Relaxed structures: amorphous SiO2/HfO2 with an oxide layer of 75% C and 25% Ge

Each slab has the added oxide between SiO2 below and HfO2 above. Learned potentials melted, quenched and relaxed it. DFT then relaxed only its middle, for up to 12 steps.

A slab (C6Ge2Hf24O112Si24), relaxed in r2SCAN:
168
Lattice="10.5 0 0 0 10.5 0 0 0 30" pbc="T T F"
O 4.05 3.231 5.228
O 6.595 4.036 5.301
O 1.349 4.02 5.48
O 7.47 6.649 5.491
O 6.12 1.372 5.637
O 5.039 7.69 5.646
O 3.249 5.728 5.711
Si 5.555 2.891 5.813
O 6.96 9.418 5.848
O 9.084 4.483 5.899
Si 2.902 4.169 5.96
Si 7.578 5.099 6.065
Si 6.583 7.89 6.127
O 8.576 0.774 6.319
Si 0.034 3.964 6.465
Si 3.808 7.034 6.475
Si 7.029 0.372 6.574
O 2.605 8.134 6.585
O 0.534 10.145 6.817
O 0.008 2.388 6.853
Si 9.966 0.881 7.129
O 5.448 2.96 7.419
Si 1.488 8.949 7.47
O 2.979 3.756 7.552
O 6.995 5.216 7.6
O 0.316 5.029 7.656
O 4.504 6.445 7.849
O 6.71 7.757 7.752
O 0.514 7.755 8.026
O 6.599 0.377 8.198
Si 6.077 6.374 8.319
Si 4.164 3.02 8.376
O 2.411 9.719 8.556
O 9.461 0.794 8.659
Si 0.559 6.25 8.667
O 3.743 1.508 8.784
Si 7.863 0.847 9.186
Si 2.833 0.439 9.548
O 7.497 2.387 9.532
O 9.713 6.503 9.632
O 1.692 5.772 9.727
O 4.946 3.448 9.806
O 6.162 6.297 9.895
O 1.635 1.333 10.155
O 7.584 10.37 10.441
Si 6.344 2.936 10.552
O 3.672 10.282 10.739
O 0.861 3.647 11.225
Si 9.55 7.041 11.168
O 7.008 4.211 11.28
Si 1.398 5.216 11.258
Si 6.702 5.798 11.332
O 9.723 8.672 11.413
Si 0.95 2.012 11.454
O 10.126 1.045 11.616
O 6.223 1.722 11.671
O 8.059 6.621 11.685
O 3.801 7.855 11.719
Si 6.849 0.209 11.868
O 0.248 6.186 11.922
O 2.817 5.384 12.031
Si 4.038 9.422 12.038
O 5.613 9.757 12.336
Si 9.666 10.093 12.274
O 5.477 5.976 12.361
Si 3.943 6.461 12.556
O 1.895 1.851 12.771
O 8.144 10.4 12.839
O 3.015 9.797 13.252
O 0.26 9.86 13.452
O 9.155 2.902 13.726
C 8.558 3.886 13.879
O 7.959 4.861 14.045
O 3.77 6.727 14.113
Si 1.687 9.685 14.178
Ge 2.189 2.094 14.456
O 3.963 2.164 14.67
O 8.929 7.669 14.762
O 1.673 8.398 15.095
O 1.783 0.483 15.239
C 7.846 7.562 15.177
O 1.281 3.232 15.32
Ge 2.827 7.136 15.525
O 6.766 7.47 15.591
O 1.804 5.836 15.939
C 4.329 1.998 15.976
O 7.942 10.433 15.987
O 5.476 1.873 16.295
C 8.995 10.473 16.429
O 3.946 7.804 16.644
O 7.24 4.129 16.709
O 3.285 2.027 16.814
O 10.089 0.038 16.856
Hf 2.137 4.201 16.968
O 4.058 4.668 17.099
C 7.529 3.26 17.405
Hf 1.696 0.712 17.499
O 7.879 2.408 18.135
O 1.258 2.534 18.169
O 8.697 7.512 18.232
O 0.48 7.698 18.229
O 6.106 9.775 18.283
O 3.104 10.049 18.267
Hf 4.637 8.484 18.372
O 1.369 5.097 18.586
Hf 4.71 5.235 18.795
C 9.851 7.527 18.755
O 6.058 6.836 18.919
O 3.46 6.835 19.244
O 0.873 0.108 19.262
O 9.553 4.306 19.535
O 6.003 3.826 19.627
O 8.401 10.411 19.678
O 3.462 3.995 19.825
Hf 1.612 6.796 19.905
Hf 0.889 3.525 19.96
O 4.536 1.162 20.139
Hf 7.687 7.034 20.131
O 9.852 7.297 20.078
Hf 6.327 10.391 20.099
O 4.542 9.192 20.302
Hf 8.092 3.44 20.445
Hf 2.855 10.38 20.366
Hf 9.941 0.223 20.671
O 9.801 2.14 20.694
Hf 4.67 2.924 20.877
O 1.771 8.696 20.927
O 1.98 1.742 20.995
O 6.869 1.794 21.016
O 7.401 5.279 21.02
O 7.053 8.651 20.99
O 1.445 5.192 21.053
O 3.22 3.457 22.618
O 8.469 3.458 22.613
O 3.218 6.955 22.612
O 8.467 6.957 22.606
O 3.223 10.461 22.617
O 8.471 10.462 22.611
O 0.69 3.458 22.812
O 5.939 3.455 22.811
O 0.686 6.958 22.801
O 5.938 6.957 22.8
O 0.693 10.46 22.811
O 5.94 10.456 22.808
Hf 1.806 1.71 23.102
Hf 7.055 1.707 23.095
Hf 1.803 5.21 23.096
Hf 7.053 5.207 23.09
Hf 1.804 8.707 23.093
Hf 7.053 8.707 23.088
Hf 4.467 3.456 24.203
Hf 9.715 3.458 24.201
Hf 4.467 6.955 24.196
Hf 9.715 6.957 24.193
Hf 4.468 10.454 24.203
Hf 9.717 10.457 24.199
O 0.36 1.708 24.626
O 3.169 1.71 24.582
O 5.612 1.704 24.622
O 8.418 1.71 24.573
O 0.359 5.21 24.62
O 3.168 5.21 24.573
O 5.612 5.208 24.617
O 8.416 5.213 24.569
O 0.361 8.705 24.618
O 3.17 8.706 24.568
O 5.613 8.703 24.618
O 8.419 8.708 24.563

A slab (C6Ge2Hf24O112Si24), relaxed in r2SCAN:
168
Lattice="10.5 0 0 0 10.5 0 0 0 30" pbc="T T F"
O 5.556 5.339 5.277
O 2.915 6.08 5.304
O 3.831 10.454 5.316
O 4.749 7.971 5.397
O 6.627 9.704 5.42
O 1.243 9.675 5.551
O 7.293 3.114 5.829
Si 4.431 6.442 5.782
O 9.223 9.119 5.819
O 1.045 4.351 5.938
O 0.517 7.113 5.936
Si 5.069 9.499 5.856
Si 2.395 0.167 6.114
O 1.891 1.73 6.169
O 9.864 2.401 6.24
Si 1.555 5.878 6.193
Si 6.113 4.17 6.275
Si 0.204 8.68 6.327
Si 7.862 9.688 6.497
Si 0.844 2.901 6.674
O 4.822 3.277 6.748
Si 8.362 2.306 6.806
O 8.015 0.734 6.986
O 4.457 6.346 7.396
O 5.171 9.845 7.455
O 6.718 4.893 7.614
O 2.683 10.059 7.601
O 7.599 8.615 7.712
O 1.917 5.953 7.774
O 0.293 8.938 7.935
Si 4.509 2.993 8.327
O 8.348 3.036 8.277
O 0.941 3.118 8.287
Si 4.021 10.445 8.437
O 3.85 1.557 8.526
Si 3.371 5.82 8.459
Si 7.117 3.914 8.858
O 3.652 4.265 8.877
Si 7.022 8.301 9.148
O 5.886 2.926 9.156
O 5.47 7.914 9.341
Si 0.242 9.376 9.481
O 7.773 6.948 9.585
O 9.805 0.192 9.688
Si 0.881 3.148 9.929
O 3.416 6.572 9.889
O 4.436 10.143 9.947
O 7.344 9.541 10.113
O 1.678 9.854 10.131
O 7.56 4.5 10.273
O 10.095 8.14 10.292
O 1.994 2.069 10.493
O 9.955 2.631 10.538
O 1.022 4.647 10.601
Si 4.71 7.218 10.598
Si 7.369 5.986 10.815
Si 9.709 1.12 11.035
Si 1.894 0.595 11.203
O 5.819 6.22 11.259
Si 4.494 9.871 11.54
Si 9.53 7.578 11.709
O 4.223 8.279 11.711
Si 7.531 9.936 11.664
O 8.293 0.872 11.775
O 8.493 6.321 11.907
O 0.466 0.661 12.01
O 4.817 3.117 12.042
O 3.218 0.237 12.101
Si 1.035 5.345 12.089
O 0.4 6.848 12.245
O 5.982 10.123 12.197
O 8.592 8.825 12.286
O 2.568 5.327 12.742
C 5.059 3.834 12.918
O 0.399 4.389 13.31
O 5.307 4.553 13.787
Ge 1.931 4.531 14.22
O 5.476 1.467 14.443
O 2.67 3.236 15.033
O 7.94 8.646 15.017
O 9.415 2.189 15.089
O 3.012 9.059 15.068
C 6.229 1.114 15.268
C 2.571 10.105 15.263
O 2.081 0.66 15.415
O 1.986 5.899 15.445
C 7.718 7.615 15.518
C 9.704 1.277 15.731
O 10.498 6.987 15.842
O 7.485 6.589 16.027
O 7.015 0.761 16.072
C 1.077 6.588 16.207
O 10.031 0.346 16.361
O 4.617 6.917 16.843
Hf 3.066 2.428 16.918
O 4.253 0.85 17.038
O 4.561 3.858 17.008
Hf 3.385 5.513 17.335
O 1.571 6.772 17.402
O 1.807 4.082 17.578
O 1.603 1.642 18.254
O 9.474 2.154 18.421
O 9.187 9.143 18.405
O 1.233 9.23 18.413
O 6.512 2.289 18.483
O 6.735 5.369 18.46
O 6.287 9.215 18.493
O 9.778 5.591 18.573
Hf 5.47 7.237 18.607
Hf 5.288 0.565 18.705
Hf 10.413 0.305 18.753
Hf 0.136 3.786 18.777
Ge 5.49 3.928 18.789
Hf 10.444 7.541 18.781
O 4.093 2.643 19.096
O 4.312 5.377 19.08
O 3.84 7.949 19.351
O 3.706 0.21 19.893
Hf 7.91 2.149 20.011
Hf 8.006 5.585 20.041
Hf 2.446 9.044 20.026
Hf 7.766 9.143 19.983
Hf 2.518 1.939 20.093
O 8.971 0.37 20.195
O 8.939 7.406 20.165
O 9.01 3.837 20.263
O 6.486 0.43 20.449
O 1.239 3.542 20.374
O 6.392 3.837 20.448
O 6.504 7.314 20.423
O 1.095 7.514 20.393
O 1.139 0.361 20.467
O 2.358 2.085 22.124
O 7.608 2.085 22.122
O 2.36 5.585 22.126
O 7.609 5.587 22.124
O 2.362 9.08 22.129
O 7.61 9.083 22.125
O 5.082 2.093 22.318
O 10.331 2.084 22.316
O 5.08 5.596 22.32
O 10.332 5.588 22.32
O 5.082 9.09 22.319
O 10.334 9.085 22.319
Hf 0.947 0.336 22.607
Hf 6.197 0.341 22.605
Hf 0.947 3.836 22.607
Hf 6.197 3.844 22.606
Hf 0.951 7.337 22.611
Hf 6.199 7.342 22.608
Hf 3.611 2.091 23.708
Hf 8.859 2.084 23.706
Hf 3.611 5.592 23.712
Hf 8.862 5.586 23.709
Hf 3.614 9.089 23.713
Hf 8.863 9.085 23.709
O 2.316 0.341 24.081
O 4.758 0.343 24.13
O 7.564 0.339 24.08
O 10.007 0.335 24.131
O 2.315 3.841 24.082
O 4.758 3.843 24.132
O 7.565 3.84 24.08
O 10.007 3.833 24.13
O 2.32 7.336 24.087
O 4.763 7.343 24.139
O 7.57 7.337 24.082
O 10.012 7.337 24.137

A slab (C6Ge2Hf24O112Si24), relaxed in r2SCAN:
168
Lattice="10.5 0 0 0 10.5 0 0 0 30" pbc="T T F"
O 7.792 6.409 5.268
O 9.318 0.576 5.381
O 6.5 4.325 5.421
O 5.131 6.697 5.376
O 0.735 9.336 5.405
O 4.4 3.028 5.458
O 9.634 3.344 5.552
O 1.735 3.892 5.643
O 7.236 1.981 5.706
O 2.828 7.731 5.665
Si 6.416 5.857 5.842
O 10.344 5.91 5.759
Si 8.843 1.992 6.042
Si 5.953 2.95 6.023
O 9.013 8.357 6.021
Si 9.833 9.723 6.118
Si 0.259 4.372 6.162
Si 9.035 6.769 6.223
Si 2.049 9.017 6.263
Si 3.193 3.701 6.371
O 2.794 10.474 6.37
Si 3.943 6.858 6.478
O 3.531 5.275 6.852
O 3.059 2.506 7.493
O 6.294 5.914 7.472
O 9.304 1.963 7.61
O 5.747 2.725 7.612
Si 2.815 0.906 7.723
O 4.352 7.884 7.715
O 1.593 8.544 7.745
O 9.842 10.011 7.718
O 0.318 4.396 7.789
O 8.743 6.346 7.796
Si 10.226 0.905 8.444
O 1.346 0.961 8.414
O 3.918 0.04 8.608
Si 7.461 5.685 8.574
O 7.516 4.09 8.891
Si 4.289 8.961 8.97
Si 6.276 3.047 9.089
Si 0.635 5.037 9.226
O 1.535 6.379 9.166
Si 1.629 7.991 9.25
O 5.699 8.949 9.772
O 6.818 1.757 9.905
O 5.001 3.633 9.934
O 3.061 8.412 9.899
O 9.809 1.086 9.97
O 1.422 3.882 10.047
O 7.002 6.331 9.97
O 0.412 8.676 10.042
O 9.823 5.446 10.115
O 8.305 8.88 10.624
Si 6.724 8.965 11.04
Si 9.818 8.771 11.224
Si 6.864 1.475 11.515
Si 9.896 1.206 11.574
Si 1.475 3.619 11.642
Si 4.774 3.71 11.551
Si 6.787 6.114 11.576
Si 9.777 5.772 11.721
O 6.51 10.403 11.797
O 8.406 1.74 12.036
O 0.647 2.216 11.976
O 3.141 3.632 11.958
O 5.543 5.117 11.969
O 10.019 7.363 12.042
O 6.46 7.664 12.017
O 10.107 10.147 12.082
O 5.697 2.463 12.153
O 8.211 5.517 12.164
O 0.508 4.821 12.315
O 1.807 0.116 14.155
O 4.72 9.569 14.375
C 1.576 9.583 14.646
C 5.565 10.299 14.702
O 6.423 0.512 15.034
O 9.804 2.126 15.03
O 1.347 8.547 15.132
C 0.262 2.765 15.16
O 1.233 3.411 15.244
O 8.014 7.949 15.719
O 7.803 4.533 16.105
C 7.445 8.188 16.692
O 4.043 0.853 16.93
C 7.344 3.853 16.911
O 1.717 0.791 16.976
C 2.881 0.833 16.962
O 1.52 6.037 17.02
O 6.818 8.434 17.647
O 6.84 3.155 17.703
Ge 1.493 4.442 17.796
Ge 1.469 7.581 17.825
O 2.993 3.585 17.867
O 10.462 3.629 17.87
O 10.466 8.428 17.906
O 2.93 8.509 17.898
O 1.506 4.781 19.583
O 5.095 4.508 19.715
O 8.402 4.504 19.711
O 1.498 7.441 19.715
O 5.117 9.737 19.69
O 8.384 9.736 19.701
O 5.007 2.019 19.762
O 8.499 2.015 19.765
O 1.498 2.182 19.823
O 5.103 7.214 19.751
O 8.39 7.208 19.766
Hf 3.523 8.472 19.849
Hf 3.366 3.341 19.894
Hf 10.136 3.333 19.9
Hf 9.975 8.465 19.865
Hf 6.745 3.316 20.108
Hf 6.749 8.569 20.139
O 3.022 10.089 20.978
O 10.479 10.089 20.987
Hf 4.974 0.658 21.21
Hf 8.527 0.657 21.215
Hf 1.501 0.896 21.314
Hf 8.487 5.848 21.267
Hf 5.008 5.858 21.262
Hf 1.501 5.976 21.255
O 3.214 4.776 21.406
O 10.285 4.772 21.403
O 6.749 4.735 21.596
O 3.264 7.326 21.642
O 10.238 7.318 21.65
O 6.748 10.027 21.566
O 3.306 2.041 21.726
O 6.751 2.023 21.7
O 10.196 2.039 21.731
O 6.746 7.286 21.743
O 1.502 0.896 23.384
O 4.999 0.897 23.384
O 8.5 0.898 23.385
O 1.502 6.148 23.376
O 5.002 6.149 23.376
O 8.503 6.149 23.377
O 1.502 3.423 23.574
O 4.999 3.423 23.571
O 8.501 3.425 23.573
O 1.501 8.675 23.573
O 5.007 8.676 23.573
O 8.505 8.677 23.57
Hf 3.25 2.306 23.866
Hf 6.749 2.309 23.863
Hf 10.25 2.308 23.865
Hf 3.254 7.56 23.856
Hf 6.755 7.56 23.857
Hf 10.252 7.56 23.859
Hf 1.503 4.896 24.961
Hf 5.001 4.896 24.959
Hf 8.502 4.896 24.961
Hf 1.502 10.143 24.967
Hf 5.004 10.143 24.966
Hf 8.504 10.144 24.967
O 3.249 0.936 25.342
O 6.747 0.941 25.339
O 10.254 0.939 25.339
O 3.25 6.189 25.329
O 6.752 6.191 25.331
O 10.255 6.189 25.333
O 3.252 3.746 25.391
O 10.251 3.748 25.388
O 6.75 3.751 25.385
O 3.255 8.994 25.386
O 6.757 8.997 25.388
O 10.25 8.995 25.391

A slab (C6Ge2Hf24O112Si24), relaxed in r2SCAN:
168
Lattice="10.5 0 0 0 10.5 0 0 0 30" pbc="T T F"
O 3.676 7.601 5.231
O 5.307 5.463 5.446
O 3.082 10.198 5.365
O 2.122 2.226 5.527
O 2.661 4.949 5.521
O 0.123 4.007 5.723
O 5.762 9.239 5.738
Si 3.829 6.07 5.828
Si 4.127 9.036 5.91
O 0.396 0.261 5.955
O 7.866 4.524 5.98
O 7.292 7.121 5.971
O 8.358 9.813 6.035
Si 1.979 0.696 6.103
O 8.884 2.026 6.081
Si 1.704 3.715 6.084
Si 6.698 5.622 6.327
Si 9.169 3.607 6.405
Si 7.172 8.71 6.404
Si 9.377 0.523 6.533
O 3.804 6.419 7.411
O 4.008 9.13 7.527
O 2.336 0.606 7.698
O 1.901 3.538 7.687
O 6.119 5.39 7.879
O 9.402 3.874 7.99
O 7.287 8.563 8.037
O 9.405 0.626 8.16
O 8.967 6.445 8.274
Si 3.455 10.267 8.522
Si 4.685 5.792 8.602
Si 9.754 5.168 8.895
O 0.86 5.498 8.947
Si 8.414 7.812 8.948
O 4.608 0.813 9.045
Si 2.048 4.374 9.071
O 3.654 4.68 9.199
O 9.674 8.775 9.23
Si 9.551 10.36 9.573
O 4.929 6.885 9.764
O 2.749 9.55 9.764
O 0.345 0.452 10.327
O 7.756 7.157 10.299
O 9.26 5 10.434
O 1.635 3.679 10.467
Si 4.733 1.229 10.636
O 8.323 10.392 10.677
O 6.755 4.614 10.929
O 6.064 2.073 10.975
O 3.469 2.092 11.13
Si 7.96 5.721 11.069
Si 4.612 6.973 11.346
Si 3.179 9.478 11.313
O 4.573 10.321 11.47
O 3.381 7.948 11.704
Si 2.244 2.934 11.76
O 4.151 5.538 11.849
Si 0.709 0.485 11.911
Si 6.494 3.342 11.91
O 5.855 7.551 12.156
O 1.965 10.019 12.211
O 1.086 1.979 12.35
Si 8.429 10.078 12.288
O 7.968 6.061 12.658
O 9.944 10.442 12.734
O 7.839 3.057 12.801
O 8.168 8.586 12.785
O 5.353 3.616 13.03
O 2.723 3.835 13.022
O 0.597 7.208 12.965
O 7.396 0.458 13.149
Si 7.146 7.397 13.109
Si 4.113 4.652 13.189
C 1.293 7.664 13.77
O 3.587 0.903 14.013
Ge 7.818 1.865 14.08
O 4.238 5.585 14.503
C 4.308 0.209 14.572
O 6.589 7.377 14.62
O 1.985 8.115 14.592
O 9.44 1.596 14.866
O 5.044 9.996 15.15
O 6.671 1.843 15.351
Ge 5.454 6.378 15.53
O 0.923 5.569 15.947
C 9.583 2.317 15.961
O 8.841 3.342 16.066
O 6.481 5.122 16.104
O 2.342 2.686 16.635
C 1.412 6.242 16.748
O 4.214 1.476 16.789
O 10.404 1.949 16.831
O 4.676 7.288 16.773
Hf 6.12 0.757 16.946
O 7.879 10.026 16.915
C 3.11 1.933 17.235
Hf 7.441 4.127 17.425
O 1.879 6.957 17.544
C 8.648 9.602 17.834
O 6.606 2.288 18.089
O 8.837 8.361 18.095
O 8.914 5.023 18.323
O 5.507 9.888 18.304
O 2.726 1.581 18.461
Hf 0.876 2.645 18.593
O 1.808 4.367 18.645
Hf 4.236 8.068 18.561
O 9.27 10.467 18.567
O 2.73 9.353 18.726
O 6.117 4.647 18.901
O 9.497 2.646 19.467
O 5.959 7.8 19.638
O 3.803 6.461 19.79
Hf 2.79 0.184 20.129
O 0.942 1.183 20.103
Hf 5.939 2.747 20.08
O 0.302 6.396 20.123
Hf 9.4 7.889 20.088
O 4.65 1.161 20.212
Hf 9.326 4.68 20.224
Hf 2.095 5.427 20.244
Hf 6.043 9.969 20.28
Hf 9.399 0.736 20.423
O 7.323 1.161 20.403
Hf 5.951 5.932 20.387
O 8.028 6.407 20.494
O 4.453 3.997 20.817
O 0.255 9.208 20.762
O 4.182 9.226 20.829
O 7.949 9.234 20.782
O 0.719 3.945 20.856
O 7.528 3.868 20.87
O 2.438 5.218 22.43
O 5.941 5.22 22.432
O 9.43 5.219 22.434
O 2.437 10.466 22.426
O 5.937 10.469 22.42
O 9.428 10.468 22.423
O 2.441 2.689 22.619
O 5.938 2.692 22.625
O 9.436 2.692 22.622
O 2.44 7.939 22.622
O 5.942 7.938 22.625
O 9.439 7.938 22.622
Hf 0.689 3.805 22.911
Hf 4.19 3.805 22.913
Hf 7.687 3.808 22.916
Hf 0.688 9.053 22.907
Hf 4.192 9.052 22.906
Hf 7.689 9.054 22.906
Hf 2.439 1.216 24.009
Hf 5.937 1.214 24.009
Hf 9.435 1.218 24.008
Hf 2.44 6.468 24.014
Hf 5.941 6.467 24.019
Hf 9.438 6.469 24.018
O 0.69 2.361 24.431
O 4.186 2.361 24.438
O 7.687 2.363 24.438
O 0.69 5.171 24.386
O 4.189 5.171 24.388
O 7.686 5.171 24.396
O 0.69 7.614 24.436
O 4.19 7.613 24.436
O 7.692 7.616 24.441
O 0.681 10.421 24.379
O 4.191 10.418 24.379
O 7.684 10.421 24.38

A slab (C6Ge2Hf24O112Si24), relaxed in r2SCAN:
168
Lattice="10.5 0 0 0 10.5 0 0 0 30" pbc="T T F"
O 2.317 4.683 5.146
O 4.77 3.497 5.34
O 10.159 4.002 5.309
O 4.715 6.122 5.417
O 7.372 3.883 5.698
Si 3.841 4.795 5.739
O 1.594 2.268 5.92
Si 1.159 3.825 5.935
O 6.919 7.622 5.95
O 6.469 1.469 6.172
Si 6.066 3.047 6.223
O 2.811 0.039 6.292
Si 8.874 3.632 6.26
O 8.157 9.908 6.293
Si 5.41 7.195 6.427
O 4.389 8.449 6.495
O 8.982 2.022 6.553
O 9.612 7.793 6.707
Si 7.846 0.887 6.849
Si 8.081 8.376 6.834
Si 2.26 1.358 7.069
Si 3.17 9.232 7.186
O 3.602 4.779 7.338
O 1.856 8.238 7.352
O 1.033 4.197 7.521
O 8.996 4.578 7.583
O 5.712 3.369 7.795
Si 0.318 7.854 7.828
O 3.384 2.216 7.881
O 5.585 6.609 7.942
O 1.217 0.791 8.171
Si 4.162 3.597 8.28
O 7.768 0.681 8.435
Si 10.361 4.846 8.435
O 7.567 8.204 8.394
O 0.245 6.421 8.601
O 3.718 9.927 8.562
O 10.392 9.069 8.804
Si 6.335 7.473 9.117
Si 0.564 10.422 9.35
O 5.647 0.954 9.696
Si 7.225 1.306 9.807
Si 4.741 10.092 9.803
O 7.808 2.832 9.911
O 3.919 3.832 9.874
O 10.163 4.134 9.869
O 5.514 8.663 9.857
O 10.026 0.94 10.027
O 6.818 6.39 10.174
O 1.446 9.86 10.591
Si 8.941 3.619 10.805
O 7.788 0.564 11.167
O 4.007 10.359 11.202
O 6.007 4.09 11.339
Si 4.43 3.815 11.433
Si 9.329 0.968 11.489
Si 6.846 5.464 11.479
O 8.361 4.907 11.605
O 9.441 2.534 11.927
O 4.225 2.371 12.187
Si 1.222 10.176 12.164
O 3.868 5.095 12.3
Si 3.66 0.865 12.421
O 2.041 1.044 12.479
O 10.142 10.475 12.474
O 0.911 5.033 12.565
O 6.203 6.315 12.691
O 9.591 7.504 13.017
O 1.823 8.99 13.075
Si 4.701 6.114 13.33
C 1.317 4.329 13.395
O 3.995 7.58 13.489
O 3.999 10.375 13.709
C 10.289 7.285 13.902
Si 3.21 8.927 13.976
O 7.291 3.137 14.056
O 1.724 3.63 14.226
C 8.265 3.736 14.237
O 9.237 4.348 14.417
O 4.923 5.35 14.708
O 0.506 7.047 14.793
O 2.781 8.867 15.532
O 8.131 7.161 15.676
O 7.352 0.889 15.973
O 1.439 1.335 16.007
C 0.498 1.952 16.332
C 8.023 6.158 16.25
Ge 4.411 5.237 16.384
O 2.796 5.876 16.391
C 7.008 10.392 16.448
O 10.064 2.548 16.637
O 7.915 5.138 16.79
O 4.654 3.63 16.941
Hf 1.578 7.31 16.892
O 6.684 9.376 16.912
O 0.754 9.173 17.23
Hf 2.856 10.273 17.193
O 4.133 1.166 17.39
O 5.407 6.261 17.365
O 10.487 6.279 17.427
O 4.061 8.998 17.958
Hf 5.028 2.542 18.567
O 1.798 0.237 18.918
O 1.898 7.578 18.893
O 6.627 3.829 19.074
Ge 10.464 5.765 19.098
O 6.964 7.574 19.067
O 6.264 0.553 19.178
O 1.065 4.428 19.232
Hf 5.724 5.737 19.239
Hf 0.382 9.192 19.224
Hf 5.486 9.089 19.333
O 4.124 4.531 19.512
O 8.922 5.316 19.796
O 9.069 9.68 19.862
O 10.125 7.367 19.954
O 3.747 2.159 20.051
O 4.612 7.205 20.084
O 8.957 2.147 20.166
Hf 7.751 0.62 20.588
Hf 7.928 3.732 20.618
Hf 2.477 3.978 20.557
Hf 8.137 7.492 20.619
O 3.994 9.578 20.643
Hf 2.677 0.632 20.697
Hf 2.828 7.659 20.697
O 6.854 5.824 21.112
O 6.834 9.182 21.132
O 1.429 9.288 21.077
O 1.501 2.275 21.204
O 1.92 5.868 21.195
O 6.627 2.263 21.252
O 2.722 0.541 22.79
O 7.973 0.534 22.798
O 2.72 4.042 22.794
O 7.971 4.039 22.797
O 2.716 7.55 22.792
O 7.968 7.538 22.796
O 0.197 0.541 22.985
O 5.448 0.54 22.99
O 0.195 4.042 22.986
O 5.447 4.041 22.991
O 0.192 7.543 22.985
O 5.443 7.541 22.988
Hf 1.313 2.292 23.275
Hf 6.563 2.29 23.283
Hf 1.309 5.794 23.276
Hf 6.56 5.792 23.282
Hf 1.312 9.292 23.274
Hf 6.561 9.29 23.281
Hf 3.975 0.539 24.375
Hf 9.23 0.538 24.377
Hf 3.975 4.04 24.378
Hf 9.227 4.039 24.378
Hf 3.972 7.542 24.376
Hf 9.225 7.54 24.378
O 2.684 2.293 24.747
O 2.68 5.796 24.747
O 2.683 9.297 24.747
O 5.124 2.29 24.804
O 7.936 2.292 24.753
O 10.376 2.289 24.798
O 5.121 5.791 24.804
O 7.934 5.792 24.752
O 10.374 5.791 24.801
O 5.123 9.288 24.803
O 7.934 9.29 24.754
O 10.376 9.291 24.801
